Relaxed structures from a DFT study of interstitial C in HfO2 (P21/c)

They can include metastable forms and reference structures, such as a clean host or a free molecule. Learned potentials proposed many of the starting structures, and made any amorphous part.

A periodic cell (CHf48O96, charge +4), relaxed in r2SCAN:
145
Lattice="-4.2421 10.3633 -5.2226 4.2421 10.3633 5.2226 11.0983 -5.1817 -5.2226" pbc="T T T"
Hf 7.685 7.635 -8.811
C 8.622 4.502 -8.104
O 7.24 4.161 -7.968
O 6.089 6.426 -7.881
O 6.653 9.114 -7.735
O 8.464 1.782 -7.028
O 3.333 6.942 -6.983
O 9.096 4.592 -6.798
O 8.323 7.133 -6.846
Hf -0.026 7.98 -6.76
Hf 4.984 2.731 -6.681
Hf 5.038 8.021 -6.732
Hf 7.317 0.208 -6.298
Hf 2.188 5.396 -6.308
Hf 7.294 10.59 -6.295
Hf 7.176 5.565 -6.212
O 9.053 -0.842 -6.058
O 3.945 9.57 -6.061
O 9.062 9.567 -6.078
O 3.925 4.329 -6.022
O -1.182 9.551 -5.957
O 10.819 11.629 -5.367
O 11.051 -3.884 -5.271
O 5.731 1.335 -5.314
O 10.867 1.314 -5.329
O 0.621 6.515 -5.326
O 10.799 6.507 -5.329
O 5.671 6.575 -5.258
O 0.618 11.682 -5.328
O 5.741 11.741 -5.32
O 6.271 3.873 -5.228
O 1.176 9.007 -5.143
O 6.229 9.057 -5.106
O 8.042 0.861 -4.416
O 2.91 5.987 -4.368
O 8.056 5.993 -4.42
O 2.91 11.22 -4.415
O 8.048 11.24 -4.386
Hf 9.739 10.112 -4.15
Hf -0.212 10.185 -4.185
Hf 9.789 15.373 -4.222
Hf 9.748 -0.215 -4.138
Hf 4.634 4.951 -4.11
Hf 4.655 10.166 -4.129
Hf 9.835 5.054 -4.029
Hf 11.878 12.564 -3.814
Hf 6.896 2.404 -3.724
Hf 11.967 2.362 -3.701
Hf 1.798 7.533 -3.706
Hf 6.849 7.585 -3.656
Hf 12.016 7.59 -3.685
O -2.295 10.787 -3.698
Hf 1.803 12.773 -3.686
Hf 6.884 12.76 -3.705
O 8.646 3.463 -3.542
O -1.748 8.658 -3.486
O -1.591 13.648 -3.508
O 8.591 -1.729 -3.424
O 3.484 3.408 -3.42
O 3.5 8.614 -3.446
O 8.601 8.602 -3.441
O 3.517 13.817 -3.425
O 8.826 13.807 -3.362
O 5.312 1.267 -2.719
O 10.403 1.254 -2.724
O 0.147 6.45 -2.724
O 5.288 6.425 -2.695
O 10.441 6.46 -2.684
O 0.225 11.622 -2.718
O 5.332 11.627 -2.733
O 10.398 11.639 -2.714
O 5.286 16.809 -2.715
O 0.647 9.079 -2.561
O 5.791 -1.247 -2.509
O 0.696 3.928 -2.496
O 5.81 3.924 -2.546
O 10.924 3.954 -2.503
O 5.789 9.097 -2.5
O 10.904 9.121 -2.505
O 0.661 14.289 -2.52
O 5.835 14.296 -2.508
O 7.627 1.773 -1.831
O 12.675 1.771 -1.786
O 2.456 6.919 -1.778
O 7.614 6.914 -1.796
O 12.754 6.931 -1.774
O 2.505 12.099 -1.781
O 2.476 17.291 -1.788
O 2.473 1.704 -1.697
O 7.561 12.122 -1.748
Hf -0.861 2.805 -1.514
Hf 4.221 2.791 -1.54
Hf 9.357 2.816 -1.539
Hf -0.831 7.845 -1.533
Hf 4.207 7.964 -1.519
Hf 9.33 8.007 -1.502
Hf -0.911 13.163 -1.506
Hf 4.244 13.161 -1.524
Hf 1.295 0.102 -1.182
Hf 6.478 0.245 -1.137
Hf 1.353 5.356 -1.068
Hf 6.444 5.383 -1.094
Hf 11.569 5.419 -1.073
Hf 6.404 10.544 -1.064
Hf 1.307 10.591 -1.099
Hf 1.333 15.727 -1.128
O 3.075 4.33 -0.831
O 8.205 4.337 -0.844
O 13.315 4.36 -0.845
O 3.004 9.489 -0.833
O 8.159 9.52 -0.816
O 3.064 14.681 -0.823
O 4.854 6.488 -0.104
O 9.995 6.532 -0.096
O 4.844 11.679 -0.106
O 0.254 19.297 0.013
O 0.229 3.828 0.13
O 5.376 3.822 0.085
O 10.529 3.864 0.118
O 0.053 9.029 0.057
O 5.333 9.009 0.086
O 10.473 9.041 0.111
O 0.249 14.189 0.099
O 5.367 14.183 0.112
O 7.18 6.029 0.809
O 12.32 6.054 0.821
O 2.001 11.195 0.814
O 7.15 11.204 0.843
O 2.067 16.388 0.804
O 2.034 5.977 0.864
Hf 3.793 4.946 1.075
Hf 8.919 4.977 1.078
Hf 3.751 10.143 1.053
Hf 8.896 10.153 1.102
Hf 3.812 15.306 1.068
Hf 6.006 7.534 1.501
Hf 11.101 7.571 1.531
Hf 5.989 12.716 1.54
O 2.589 8.609 1.76
O 7.71 8.644 1.815
O 2.645 13.803 1.8
O 4.425 6.432 2.487
O 4.414 11.598 2.506
O 4.907 9.103 2.658
Hf 3.33 7.95 3.647

A periodic cell (CHf48O96, charge +2), relaxed in r2SCAN:
145
Lattice="-4.2421 10.3633 -5.2226 4.2421 10.3633 5.2226 11.0983 -5.1817 -5.2226" pbc="T T T"
Hf 7.721 7.62 -8.987
O 6.33 6.426 -7.919
O 6.639 3.888 -7.702
O 6.69 9.112 -7.707
O 8.466 1.763 -6.985
O 3.382 6.889 -7.032
Hf 5.047 2.784 -6.735
O 8.46 7.095 -6.667
Hf -0.004 8.002 -6.745
Hf 5.06 7.991 -6.737
Hf 7.317 0.212 -6.29
Hf 2.188 5.39 -6.31
Hf 2.182 10.575 -6.328
Hf 7.166 10.662 -6.314
Hf 7.226 5.256 -6.234
O 9.063 4.412 -6.102
O 3.893 9.499 -6.056
O 9.049 -0.851 -6.042
O 3.914 4.311 -6.026
O -1.199 9.516 -6.018
O 8.825 9.093 -5.939
C 8.168 7.958 -5.728
O 10.854 -3.835 -5.333
O 5.739 1.338 -5.325
O 10.848 1.327 -5.327
O 0.616 6.515 -5.334
O 5.719 6.516 -5.348
O 10.88 6.53 -5.349
O 0.618 11.696 -5.337
O 5.709 11.742 -5.339
O 10.826 11.682 -5.328
O 6.213 3.833 -5.11
O 1.115 9.028 -5.121
O 6.133 9.114 -5.106
O 8.068 11.217 -4.479
O 8.027 0.823 -4.379
O 2.921 6.046 -4.41
O 2.924 11.213 -4.425
O 7.969 5.862 -4.29
O -2.185 11.256 -4.319
Hf 9.755 -0.212 -4.141
Hf 4.637 4.984 -4.111
Hf 9.772 4.958 -4.125
Hf -0.455 10.141 -4.147
Hf 4.623 10.138 -4.102
Hf 9.807 10.2 -4.053
Hf 9.779 15.323 -4.126
Hf 6.935 7.583 -3.763
Hf 1.827 12.745 -3.764
Hf 6.866 2.363 -3.683
Hf 11.989 2.364 -3.704
Hf 11.992 7.546 -3.696
Hf 1.75 7.556 -3.702
Hf 6.868 12.745 -3.702
Hf 11.999 12.75 -3.683
O 8.638 3.385 -3.473
O 3.526 13.799 -3.457
O 8.638 -1.766 -3.437
O 3.472 3.465 -3.408
O -1.623 8.623 -3.433
O 3.464 8.637 -3.418
O 8.613 8.711 -3.359
O 8.596 13.808 -3.424
O -1.608 13.824 -3.32
O 5.291 1.253 -2.72
O 10.393 1.26 -2.711
O 5.297 6.446 -2.732
O 10.411 6.438 -2.736
O 0.174 6.451 -2.718
O 0.211 11.635 -2.742
O 5.293 11.62 -2.725
O 10.413 11.608 -2.701
O 5.304 16.803 -2.721
O 5.806 -1.261 -2.511
O 0.67 3.935 -2.504
O 5.799 3.927 -2.511
O 10.918 3.919 -2.499
O 0.679 9.123 -2.509
O 5.792 9.105 -2.501
O 10.94 9.113 -2.506
O 0.789 14.33 -2.539
O 5.806 14.282 -2.5
O 12.76 1.616 -1.819
O 2.487 1.729 -1.778
O 7.591 1.752 -1.784
O 2.501 6.903 -1.807
O 7.617 6.94 -1.804
O 12.724 6.906 -1.812
O 2.473 12.115 -1.799
O 7.611 12.054 -1.83
O 2.505 17.308 -1.786
Hf -0.568 13.153 -1.622
Hf -0.897 2.805 -1.546
Hf 4.223 2.806 -1.524
Hf 9.306 2.845 -1.535
Hf -0.886 7.992 -1.525
Hf 4.245 7.97 -1.538
Hf 9.335 7.994 -1.505
Hf 4.228 13.164 -1.52
Hf 1.32 0.217 -1.078
Hf 1.328 5.411 -1.1
Hf 6.448 5.424 -1.122
Hf 11.559 5.39 -1.085
Hf 1.372 10.541 -1.075
Hf 6.426 10.561 -1.084
Hf 1.371 15.815 -1.079
O 3.028 4.294 -0.786
O 13.277 4.297 -0.799
O 8.175 4.359 -0.842
O 3.068 9.489 -0.808
O 8.161 9.5 -0.791
O 3.056 14.694 -0.821
O 4.863 6.507 -0.116
O 10.001 6.515 -0.106
O 4.857 11.69 -0.111
O 0.251 3.843 0.106
O 5.365 3.848 0.089
O 10.477 3.859 0.11
O 0.243 9.013 0.101
O 5.364 9.019 0.12
O 10.482 9.027 0.109
O 0.187 14.248 0.057
O 5.357 14.203 0.111
O 0.25 19.39 0.13
O 2.069 6.044 0.798
O 7.178 6.049 0.809
O 12.318 6.045 0.812
O 2.062 11.204 0.825
O 7.177 11.238 0.81
O 2.051 16.404 0.829
Hf 3.798 4.987 1.057
Hf 8.91 4.983 1.083
Hf 3.796 10.138 1.103
Hf 8.895 10.148 1.087
Hf 3.796 15.329 1.088
Hf 6.014 7.56 1.521
Hf 11.122 7.55 1.516
Hf 6.003 12.734 1.528
O 2.604 8.623 1.812
O 7.725 8.646 1.812
O 2.606 13.813 1.778
O 4.44 6.438 2.502
O 4.428 11.618 2.504
O 4.916 9.111 2.741
Hf 3.348 7.979 3.699

A periodic cell (CHf48O96, charge +1, net moment 1 μB), relaxed in r2SCAN:
145
Lattice="-4.2421 10.3633 -5.2226 4.2421 10.3633 5.2226 11.0983 -5.1817 -5.2226" pbc="T T T"
Hf 7.732 7.613 -8.955
O 6.27 6.427 -7.932
O 6.652 3.899 -7.709
O 6.657 9.119 -7.727
O 8.467 1.758 -6.992
O 3.375 6.896 -7.029
O 8.44 7.106 -6.813
Hf 5.06 2.793 -6.741
Hf -0.011 7.999 -6.741
Hf 5.073 7.995 -6.738
Hf 7.315 0.213 -6.298
Hf 7.247 5.298 -6.259
Hf 2.192 5.393 -6.31
Hf 2.183 10.58 -6.32
Hf 7.185 10.644 -6.323
O 9.069 4.404 -6.106
O 3.888 9.5 -6.053
O 9.046 -0.856 -6.045
O 3.914 4.311 -6.029
O 8.811 9.24 -6.019
O -1.2 9.513 -6.017
C 8.314 7.947 -5.676
O 5.724 6.517 -5.358
O 10.853 -3.838 -5.334
O 5.737 1.336 -5.331
O 10.848 1.322 -5.332
O 0.617 6.513 -5.333
O 10.908 6.486 -5.343
O 0.609 11.699 -5.331
O 5.705 11.739 -5.337
O 10.832 11.68 -5.344
O 6.22 3.835 -5.126
O 1.111 9.028 -5.117
O 6.131 9.11 -5.106
O 8.069 11.249 -4.482
O 8.027 0.826 -4.388
O 2.928 6.046 -4.412
O 2.919 11.226 -4.422
O 7.949 5.823 -4.296
O -2.198 11.231 -4.32
Hf 9.757 -0.217 -4.143
Hf 4.656 4.99 -4.119
Hf 9.77 4.956 -4.134
Hf -0.456 10.144 -4.137
Hf 4.628 10.142 -4.107
Hf 9.795 10.196 -4.083
Hf 9.778 15.328 -4.129
Hf 6.988 7.592 -3.799
Hf 6.87 2.366 -3.694
Hf 11.99 2.362 -3.707
Hf 11.993 7.541 -3.698
Hf 1.754 7.554 -3.702
Hf 1.799 12.747 -3.74
Hf 6.871 12.743 -3.706
Hf 11.999 12.745 -3.692
O 8.645 3.373 -3.478
O 8.616 -1.756 -3.438
O 3.481 3.468 -3.412
O -1.618 8.613 -3.437
O 3.461 8.642 -3.42
O -1.597 13.812 -3.374
O 3.507 13.813 -3.445
O 8.595 13.819 -3.42
O 8.581 8.791 -3.309
O 5.294 1.259 -2.719
O 10.396 1.262 -2.721
O 0.177 6.445 -2.72
O 10.404 6.446 -2.743
O 5.307 6.451 -2.742
O 0.205 11.627 -2.728
O 5.297 11.627 -2.726
O 10.415 11.612 -2.715
O 5.299 16.803 -2.721
O 5.798 -1.259 -2.504
O 0.673 3.933 -2.502
O 5.806 3.93 -2.515
O 10.915 3.927 -2.502
O 0.681 9.115 -2.508
O 5.79 9.113 -2.502
O 10.939 9.111 -2.504
O 0.751 14.312 -2.513
O 5.802 14.287 -2.5
O 12.751 1.644 -1.823
O 2.492 1.733 -1.774
O 7.593 1.749 -1.791
O 2.503 6.903 -1.81
O 7.638 6.933 -1.827
O 12.724 6.904 -1.809
O 2.491 12.099 -1.802
O 7.618 12.055 -1.827
O 2.503 17.288 -1.789
Hf -0.664 13.126 -1.565
Hf -0.892 2.803 -1.539
Hf 4.229 2.813 -1.524
Hf 9.312 2.835 -1.536
Hf -0.884 7.989 -1.525
Hf 4.255 7.969 -1.547
Hf 9.339 8.009 -1.503
Hf 4.23 13.165 -1.523
Hf 1.321 0.219 -1.075
Hf 1.332 5.408 -1.099
Hf 6.455 5.434 -1.134
Hf 11.553 5.393 -1.087
Hf 1.375 10.54 -1.081
Hf 6.432 10.563 -1.087
Hf 1.354 15.792 -1.088
O 3.041 4.309 -0.802
O 13.273 4.301 -0.805
O 8.175 4.351 -0.843
O 3.075 9.482 -0.806
O 8.15 9.489 -0.762
O 3.051 14.684 -0.815
O 4.873 6.509 -0.124
O 9.997 6.518 -0.108
O 4.866 11.69 -0.113
O 0.253 3.842 0.108
O 5.37 3.85 0.093
O 10.477 3.86 0.11
O 0.247 9.003 0.1
O 5.372 9.019 0.119
O 10.48 9.031 0.113
O 0.186 14.222 0.081
O 5.357 14.204 0.112
O 0.246 19.385 0.124
O 2.071 6.043 0.797
O 12.308 6.045 0.81
O 7.187 6.061 0.795
O 2.08 11.208 0.824
O 7.179 11.241 0.816
O 2.046 16.394 0.827
Hf 3.798 4.972 1.066
Hf 8.907 4.979 1.081
Hf 3.803 10.137 1.098
Hf 8.895 10.148 1.097
Hf 3.792 15.325 1.088
Hf 6.012 7.556 1.518
Hf 11.119 7.551 1.52
Hf 6.01 12.738 1.529
O 2.608 8.626 1.807
O 7.719 8.648 1.824
O 2.611 13.809 1.784
O 4.441 6.437 2.493
O 4.435 11.619 2.504
O 4.919 9.111 2.739
Hf 3.344 7.982 3.695
